Relaxed surfaces of YHfCoAs2 (P63mc)

Miller indices refer to the conventional cell with roughly a = 4.1 Å, c = 13.2 Å. A slab's termination, or an adsorbate's site, needn't be the most stable one. Unless it was free, the lattice is the bulk crystal's, which may come from another functional.

A (0001) slab (8 As, 4 Co, 4 Hf and 4 Y atoms), relaxed in r2SCAN with the first 8 atoms held:
20
Lattice="4.0374 0 0 0 6.993 0 0 0 28.552" pbc="T T F"
As 0 0 12.5
As 2.019 3.497 12.5
Y 0 2.331 14.276
Y 2.019 5.828 14.276
As 2.019 1.166 15.997
As 0 4.662 15.997
Co 0 0 16.657
Co 2.019 3.497 16.657
Y 2.019 1.111 7.984
As 0 2.439 9.321
As 2.019 5.739 9.333
Co 0 0.039 9.973
Co 2.019 3.436 10.055
Hf 0 4.683 11.048
Hf 2.019 1.142 11.13
Hf 2.019 5.848 17.728
Hf 0 2.326 17.75
As 0 0.03 19.142
As 2.019 3.499 19.174
Y 0 4.748 20.602

A (10-10) slab (12 As, 6 Co, 6 Hf and 6 Y atoms), relaxed in r2SCAN:
30
Lattice="4.0374 0 0 0 13.252 0 0 0 26.955" pbc="T T F"
As 2.019 8.434 7.704
Hf 0 9.962 8.823
Y 0 6.664 8.882
As 2.019 4.735 9.752
As 2.019 11.499 9.848
Co 2.019 8.983 10.089
Co 2.019 2.324 10.156
Y 0 0.003 11.118
Hf 0 3.517 11.12
As 0 8.367 11.186
Y 2.019 6.603 12.25
Hf 2.019 10.123 12.31
As 2.019 1.718 12.362
Co 0 2.375 13.478
As 0 4.866 13.464
Co 0 9.001 13.477
As 0 11.492 13.491
Hf 2.019 3.497 14.645
As 2.019 8.344 14.593
Y 2.019 13.229 14.705
As 0 1.741 15.769
Y 0 6.629 15.837
Hf 0 10.143 15.835
Co 2.019 8.95 16.799
Co 2.019 2.357 16.866
As 2.019 4.873 17.107
As 2.019 11.361 17.203
Y 0 0.038 18.073
Hf 0 3.336 18.132
As 2.019 1.808 19.251

A (0001) slab (4 As, 2 Co, 2 Hf and 2 Y atoms), relaxed in r2SCAN with the first 4 atoms held:
10
Lattice="4.0374 0 0 -2.0187 3.4965 0 0 0 26.7761" pbc="T T F"
Hf 2.019 1.166 11.102
As 0 0 12.5
Y 0 2.331 14.276
As 2.019 1.166 15.997
Y 2.019 1.166 7.705
As 0 2.331 9.339
Co 0 0 9.958
Co 0 0 16.448
Hf 0 2.331 17.821
As 0 0 19.005

A (10-14) slab (20 As, 10 Co, 10 Hf and 10 Y atoms), relaxed in r2SCAN with the first 18 atoms held:
50
Lattice="4.0374 0 0 0 19.2672 0 0 0 26.5229" pbc="T T F"
Y 0 2.863 11.21
Co 0 6.193 11.336
Hf 2.019 7.775 11.311
Co 0 15.826 11.336
As 2.019 4.893 11.658
As 0 13.681 12.46
Y 0 10.805 12.814
Hf 2.019 15.717 12.914
As 0 7.891 13.128
As 0 17.525 13.128
Y 2.019 0.325 13.615
Co 2.019 3.655 13.74
Hf 0 5.237 13.716
Co 2.019 13.288 13.74
As 0 2.355 14.063
As 2.019 11.142 14.865
Y 2.019 8.267 15.219
Hf 0 13.179 15.319
As 0 18.729 7.643
Hf 2.019 1.429 8.169
As 0 3.264 8.243
As 0 12.922 8.236
Y 0 15.826 8.218
Y 2.019 5.335 8.877
Co 2.019 18.236 8.949
Hf 0 10.398 8.972
As 0 7.469 9.112
Co 2.019 8.734 9.056
As 2.019 16.192 10.114
Y 2.019 13.309 10.301
Hf 0 18.263 10.497
As 2.019 0.813 10.72
As 2.019 10.436 10.728
As 2.019 5.353 15.534
As 2.019 14.985 15.523
Y 0 17.064 15.942
Co 0 1.072 16.131
Co 0 10.765 16.143
Hf 2.019 2.711 16.188
As 2.019 19.105 16.437
Y 0 5.717 17.54
As 0 8.717 17.499
Hf 2.019 10.68 17.664
Co 2.019 7.926 17.828
As 0 2.763 18.01
As 0 12.461 18.055
Y 2.019 14.615 18.327
Co 2.019 17.729 18.296
Hf 0 0.062 18.405
As 0 16.595 18.843

A (10-13) slab (16 As, 8 Co, 8 Hf and 8 Y atoms), relaxed in r2SCAN with the first 14 atoms held:
40
Lattice="4.0374 0 0 2.0187 16.9011 0 0 0 25.9638" pbc="T T F"
Co 4.037 16.595 10.955
As 2.019 11.166 11.117
Hf 2.019 8.623 12.077
Co 4.037 7.06 12.326
As 4.037 14.631 12.374
As 2.019 1.63 12.488
Hf 2.019 16.712 12.534
Y 4.037 3.746 12.676
As 2.019 5.819 12.831
Y 4.037 11.835 13.133
Co 2.019 14.425 13.697
As 4.037 8.996 13.859
Hf 4.037 6.453 14.818
Co 2.019 4.89 15.068
Y 4.037 16.091 7.916
Co 4.037 1.649 8.302
As 4.037 13.276 8.312
Hf 4.037 10.883 9.395
As 4.037 3.836 9.488
Co 2.019 9.25 9.703
As 2.019 16.772 9.718
Hf 2.019 2.063 9.807
As 4.037 8.027 9.936
Y 2.019 5.919 9.99
Y 2.019 13.951 10.309
As 2.019 12.47 15.103
As 2.019 16.373 15.216
Y 2.019 1.58 15.341
Hf 4.037 14.565 15.273
As 4.037 3.673 15.525
Y 2.019 9.589 16.001
Co 4.037 12.342 16.358
As 2.019 6.746 16.668
Hf 2.019 4.172 17.445
Co 4.037 2.556 17.554
As 4.037 10.464 17.925
Hf 2.019 12.349 17.943
Y 2.019 16.373 18.049
As 4.037 14.205 18.06
As 2.019 1.519 18.275

A (0001) slab (12 As, 6 Co, 6 Hf and 6 Y atoms), relaxed in r2SCAN with the first 12 atoms held:
30
Lattice="6.993 0 0 3.4965 6.0561 0 0 0 28.552" pbc="T T F"
As 0 0 12.5
As 3.497 2.019 12.5
As 6.993 4.037 12.5
Y 2.331 0 14.276
Y 5.828 2.019 14.276
Y 2.331 4.037 14.276
As 4.662 0 15.997
As 1.166 2.019 15.997
As 4.662 4.037 15.997
Co 0 0 16.657
Co 3.497 2.019 16.657
Co 6.993 4.037 16.657
Y 4.662 0 7.928
Y 1.166 2.019 7.928
As 5.774 2.111 9.324
As 2.437 4.037 9.324
As 5.774 5.964 9.324
Co 6.965 0.048 10.007
Co 3.469 1.971 10.007
Co 7.049 4.037 10.007
Hf 4.662 0 11.138
Hf 1.166 2.019 11.138
Hf 4.662 4.037 11.071
Hf 2.339 0.014 17.758
Hf 5.835 2.005 17.758
Hf 9.308 4.037 17.758
As 6.976 0.03 19.141
As 3.479 1.989 19.141
As 7.028 4.037 19.141
Y 4.662 4.037 20.382
